Relaxed structures: Pnma TiSi(001) on P4/mmm MnPt(110)

3 cells of TiSi(001) on 5 of MnPt(110), with [010] along [001]; the film is strained by +2.5% and +0.6% in the plane and −0.6% along its normal. The learned potential PET-MAD placed the film on the substrate, for up to three pairs of terminations. DFT then relaxed up to 6 Å on each side of the interface, with the rest of the substrate held and the rest of the film rigid, and the same atoms of each slab alone.

The interface (30 Mn, 30 Pt, 30 Si and 30 Ti atoms), relaxed in r2SCAN+rVV10:
120
Lattice="3.6488 0 0 0 19.9796 0 0 0 35.84" pbc="T T F"
Pt 1.824 0 6.591
Mn 0 1.998 6.591
Pt 1.824 3.996 6.591
Mn 0 5.994 6.591
Pt 1.824 7.992 6.591
Mn 0 9.99 6.591
Pt 1.824 11.988 6.591
Mn 0 13.986 6.591
Pt 1.824 15.984 6.591
Mn 0 17.982 6.591
Mn 0 0 8.588
Pt 1.824 1.998 8.588
Mn 0 3.996 8.588
Pt 1.824 5.994 8.588
Mn 0 7.992 8.588
Pt 1.824 9.99 8.588
Mn 0 11.988 8.588
Pt 1.824 13.986 8.588
Mn 0 15.984 8.588
Pt 1.824 17.982 8.588
Pt 1.824 0 10.586
Mn 0 1.998 10.586
Pt 1.824 3.996 10.586
Mn 0 5.994 10.586
Pt 1.824 7.992 10.586
Mn 0 9.99 10.586
Pt 1.824 11.988 10.586
Mn 0 13.986 10.586
Pt 1.824 15.984 10.586
Mn 0 17.982 10.586
Mn 3.648 0.011 12.57
Pt 1.824 2.008 12.565
Mn 3.648 3.998 12.573
Pt 1.824 5.977 12.577
Mn 3.648 7.977 12.57
Pt 1.824 9.99 12.593
Mn 3.648 11.989 12.63
Pt 1.824 13.976 12.599
Mn 3.648 15.983 12.573
Pt 1.824 17.996 12.566
Pt 1.824 7.899 14.535
Pt 1.823 16.012 14.531
Pt 1.823 0.042 14.551
Mn 3.648 2.005 14.56
Pt 1.823 4.013 14.56
Mn 3.648 9.972 14.576
Mn 3.648 13.99 14.64
Mn 3.648 18.038 14.56
Mn 3.648 5.934 14.651
Pt 1.823 11.993 14.659
Mn 3.648 7.787 16.438
Pt 1.823 1.988 16.515
Mn 3.648 4.005 16.539
Pt 1.823 9.808 16.473
Mn 3.648 16.161 16.476
Pt 1.823 18.09 16.526
Pt 1.823 14.106 16.616
Mn 3.648 19.966 16.67
Mn 3.647 11.979 16.845
Pt 1.823 5.901 17.128
Si 1.823 3.697 18.347
Si 1.823 16.665 18.384
Ti 3.647 1.928 18.593
Ti 3.647 9.016 18.598
Si 1.823 10.772 18.575
Ti 3.647 14.875 18.631
Si 1.823 13.213 18.998
Si 1.823 0.199 19.319
Si 1.822 7.075 19.273
Ti 3.647 18.298 19.449
Ti 3.647 5.099 19.511
Ti 3.647 11.768 19.898
Ti 1.822 2.663 20.816
Si 3.647 0.764 20.929
Si 3.647 7.497 20.855
Ti 1.822 9.363 20.878
Ti 1.822 15.99 20.853
Si 3.647 14.121 21.004
Si 3.647 4.16 21.941
Si 3.647 17.471 21.935
Ti 1.822 6.023 21.964
Ti 1.822 19.31 22.042
Si 3.647 10.761 22.088
Ti 1.822 12.624 22.078
Ti 3.647 1.714 23.331
Ti 3.647 8.355 23.329
Si 1.823 3.562 23.419
Si 1.823 10.222 23.419
Ti 3.647 15.064 23.362
Si 1.823 16.882 23.419
Si 1.823 0.234 24.453
Ti 3.646 5.055 24.533
Si 1.823 6.893 24.453
Ti 3.646 11.715 24.533
Si 1.823 13.553 24.453
Ti 3.646 18.375 24.533
Ti 1.822 2.655 25.822
Ti 1.822 9.315 25.822
Ti 1.822 15.975 25.822
Si 3.646 0.817 25.875
Si 3.646 7.477 25.875
Si 3.646 14.137 25.875
Si 3.645 4.128 26.927
Si 3.645 10.787 26.927
Si 3.645 17.447 26.927
Ti 1.821 5.973 26.968
Ti 1.821 12.633 26.968
Ti 1.821 19.293 26.968
Ti 3.645 1.68 28.261
Ti 3.645 8.34 28.261
Ti 3.645 14.999 28.261
Si 1.821 3.564 28.467
Si 1.821 10.224 28.467
Si 1.821 16.884 28.467
Ti 3.645 5.271 29.285
Ti 3.645 11.931 29.285
Ti 3.645 18.591 29.285
Si 1.82 0.312 29.387
Si 1.82 6.972 29.387
Si 1.82 13.632 29.387

The strained slab of Pnma TiSi(001) alone (30 Si and 30 Ti atoms), relaxed in r2SCAN+rVV10:
60
Lattice="3.6488 0 0 0 19.9796 0 0 0 24" pbc="T T F"
Si 1.827 3.816 6.527
Si 1.827 10.476 6.527
Si 1.827 17.135 6.527
Ti 0.002 2.123 6.622
Ti 0.002 8.784 6.622
Ti 0.002 15.443 6.622
Si 1.827 0.451 7.437
Si 1.827 7.111 7.437
Si 1.827 13.771 7.437
Ti 0.002 5.181 7.681
Ti 0.002 11.841 7.681
Ti 0.002 18.501 7.681
Si 0.003 0.966 9
Ti 1.827 2.806 8.96
Si 0.003 7.625 9
Ti 1.827 9.466 8.96
Si 0.003 14.285 9
Ti 1.827 16.126 8.96
Si 0.003 4.308 10.054
Ti 1.827 6.15 10.079
Si 0.003 10.968 10.054
Ti 1.827 12.81 10.079
Si 0.003 17.628 10.054
Ti 1.827 19.47 10.079
Ti 0.003 1.889 11.404
Ti 0.003 8.549 11.404
Ti 0.003 15.209 11.405
Si 1.827 3.73 11.483
Si 1.827 10.39 11.483
Si 1.827 17.05 11.483
Si 1.827 0.401 12.517
Si 1.827 7.061 12.517
Si 1.827 13.721 12.517
Ti 0.002 5.223 12.596
Ti 0.002 11.883 12.596
Ti 0.002 18.543 12.596
Si 0.002 0.985 13.938
Ti 1.827 2.823 13.886
Si 0.002 7.645 13.938
Ti 1.827 9.483 13.886
Si 0.002 14.305 13.938
Ti 1.827 16.143 13.886
Si 0.001 4.295 14.99
Ti 1.826 6.141 15.032
Si 0.001 10.955 14.99
Ti 1.826 12.801 15.032
Si 0.001 17.615 14.99
Ti 1.826 19.46 15.032
Ti 0.001 1.848 16.325
Ti 0.001 8.507 16.325
Ti 0.001 15.167 16.325
Si 1.826 3.732 16.531
Si 1.826 10.392 16.531
Si 1.826 17.051 16.531
Ti 0.001 5.439 17.349
Ti 0.001 12.099 17.349
Ti 0.001 18.759 17.349
Si 1.825 0.48 17.451
Si 1.825 7.14 17.451
Si 1.825 13.799 17.451
